Relaxed structures: P63/mmc Mg(0001) on R-3m NiBr2(0001)

4 cells of Mg(0001) on 3 of NiBr2(0001), with [2-1-10] along [1-100]; the film is strained by +0.4% and +0.4% in the plane and −0.1% along its normal. The learned potential PET-MAD placed the film on the substrate, for up to three pairs of terminations. DFT then relaxed up to 6 Å on each side of the interface, with the rest of the substrate held and the rest of the film rigid, and the same atoms of each slab alone.

The interface (Br18Mg20Ni9), relaxed in r2SCAN+rVV10:
47
Lattice="0 6.3097 0 -5.4643 -3.1548 0 0 0 43.2" pbc="T T F"
Br -3.643 0 7.091
Br 0 0 7.091
Br -1.821 3.155 7.091
Ni -3.643 -2.103 8.51
Ni -1.821 1.052 8.51
Ni 0 4.206 8.51
Br -1.821 -1.052 9.929
Br -3.643 2.103 9.929
Br 0 2.103 9.929
Br -3.643 -2.103 13.163
Br -1.821 1.052 13.163
Br 0 4.206 13.163
Ni -1.821 -1.052 14.581
Ni -3.643 2.103 14.581
Ni 0 2.103 14.581
Br -3.643 0 16
Br 0 0 16
Br -1.821 3.155 16
Br -5.462 -1.051 19.271
Br -1.825 -1.054 19.273
Br -3.644 2.108 19.274
Ni -3.643 0.002 20.67
Ni -0.003 0.001 20.67
Ni -1.819 3.154 20.671
Br -3.644 -2.102 22.144
Br -5.463 1.052 22.127
Br -1.82 1.05 22.128
Mg -3.841 -1.922 25.552
Mg -1.114 -0.336 25.649
Mg -3.846 1.236 25.652
Mg -1.111 2.813 25.658
Mg -4.76 -0.349 28.283
Mg -2.028 1.231 28.301
Mg -4.76 2.81 28.282
Mg -2.031 4.385 28.283
Mg -3.841 -1.908 30.901
Mg -1.109 -0.331 30.901
Mg -3.841 1.247 30.901
Mg -1.109 2.824 30.901
Mg -4.75 -0.332 33.493
Mg -2.018 1.246 33.493
Mg -4.75 2.823 33.493
Mg -2.018 4.4 33.493
Mg -3.84 -1.91 36.106
Mg -1.108 -0.332 36.106
Mg -3.84 1.245 36.106
Mg -1.108 2.823 36.106

The strained slab of P63/mmc Mg(0001) alone (Mg20), relaxed in r2SCAN+rVV10:
20
Lattice="0 6.3097 0 -5.4643 -3.1548 0 0 0 24" pbc="T T F"
Mg -3.85 -1.921 6.798
Mg -1.119 -0.343 6.799
Mg -3.85 1.234 6.798
Mg -1.119 2.812 6.799
Mg -4.761 -0.338 9.41
Mg -2.029 1.24 9.411
Mg -4.761 2.817 9.41
Mg -2.029 4.395 9.41
Mg -3.852 -1.919 11.997
Mg -1.119 -0.342 11.997
Mg -3.852 1.236 11.997
Mg -1.119 2.813 11.997
Mg -4.76 -0.343 14.59
Mg -2.028 1.235 14.59
Mg -4.76 2.812 14.59
Mg -2.028 4.389 14.59
Mg -3.851 -1.921 17.202
Mg -1.119 -0.343 17.202
Mg -3.851 1.234 17.202
Mg -1.119 2.812 17.202
